Relaxed crystal structures

HfTi2O6 (P42/mnm), relaxed in r2SCAN+rVV10:
{"group": "P4_2/mnm", "cell": {"a": 4.663, "c": 9.126}, "sites": [["Hf", "2a", 0, 0, 0], ["Ti", "4e", 0, 0, 0.3335], ["O", "4f", 0.313, 0.313, 0], ["O", "8j", 0.2997, 0.2997, 0.325]]}

Ti2N2IBr (P2/c), relaxed in r2SCAN+rVV10:
{"group": "P2/c", "cell": {"a": 5.203, "b": 8.862, "c": 5.209, "beta": 97.51}, "sites": [["Ti", "4g", 0.2511, 0.0826, 0.5017], ["N", "2e", 0, 0.9657, 0.25], ["N", "2f", 0.5, 0.0385, 0.25], ["I", "2e", 0, 0.3319, 0.25], ["Br", "2f", 0.5, 0.6951, 0.25]]}

Ti2N2BrF (P21/m), relaxed in r2SCAN+rVV10:
{"group": "P2_1/m", "cell": {"a": 6.3, "b": 3.941, "c": 7.753, "beta": 103.16}, "sites": [["Ti", "2e", 0.8943, 0.25, 0.098], ["Ti", "2e", 0.414, 0.25, 0.1096], ["N", "2e", 0.1164, 0.25, 0.9539], ["N", "2e", 0.6018, 0.25, 0.9342], ["Br", "2e", 0.2234, 0.25, 0.3729], ["F", "2e", 0.708, 0.25, 0.2773]]}

Ti2N2ClF (P21/m), relaxed in r2SCAN+rVV10:
{"group": "P2_1/m", "cell": {"a": 6.25, "b": 3.938, "c": 7.56, "beta": 108.22}, "sites": [["Ti", "2e", 0.9082, 0.25, 0.1053], ["Ti", "2e", 0.4254, 0.25, 0.1154], ["N", "2e", 0.1093, 0.25, 0.9483], ["N", "2e", 0.5949, 0.25, 0.9314], ["Cl", "2e", 0.258, 0.25, 0.3688], ["F", "2e", 0.7408, 0.25, 0.2932]]}

Ti2N2IF (P21/m), relaxed in r2SCAN+rVV10:
{"group": "P2_1/m", "cell": {"a": 6.38, "b": 3.96, "c": 8.166, "beta": 101.86}, "sites": [["Ti", "2e", 0.8882, 0.25, 0.0886], ["Ti", "2e", 0.4126, 0.25, 0.1023], ["N", "2e", 0.1196, 0.25, 0.9598], ["N", "2e", 0.6025, 0.25, 0.9361], ["I", "2e", 0.2189, 0.25, 0.3799], ["F", "2e", 0.6999, 0.25, 0.2594]]}

Ti2N2IF (C2/c), relaxed in r2SCAN+rVV10:
{"group": "C2/c", "cell": {"a": 5.056, "b": 17.22, "c": 5.054, "beta": 101.72}, "sites": [["Ti", "8f", 0.2436, 0.0455, 0.4878], ["N", "4e", 0, 0.5196, 0.25], ["N", "4e", 0, 0.9729, 0.25], ["I", "4e", 0, 0.3221, 0.25], ["F", "4e", 0, 0.1218, 0.25]]}

Ti2N2BrF (P-1), relaxed in r2SCAN+rVV10:
{"group": "P-1", "cell": {"a": 5.034, "b": 5.032, "c": 8.318, "alpha": 90.62, "beta": 76.88, "gamma": 77.4}, "sites": [["Ti", "2i", 0.7059, 0.5199, 0.0979], ["Ti", "2i", 0.2162, 0.0008, 0.0979], ["N", "2i", 0.0181, 0.2453, 0.9543], ["N", "2i", 0.5231, 0.7439, 0.9422], ["Br", "2i", 0.8592, 0.2847, 0.3497], ["F", "2i", 0.3971, 0.7782, 0.2607]]}

Ti2N2ClF (P21/m), relaxed in r2SCAN+rVV10:
{"group": "P2_1/m", "cell": {"a": 6.246, "b": 3.938, "c": 7.278, "beta": 97.3}, "sites": [["Ti", "2e", 0.8841, 0.25, 0.1052], ["Ti", "2e", 0.3984, 0.25, 0.1144], ["N", "2e", 0.1207, 0.25, 0.9479], ["N", "2e", 0.6114, 0.25, 0.9322], ["Cl", "2e", 0.1754, 0.25, 0.3671], ["F", "2e", 0.6718, 0.25, 0.2917]]}
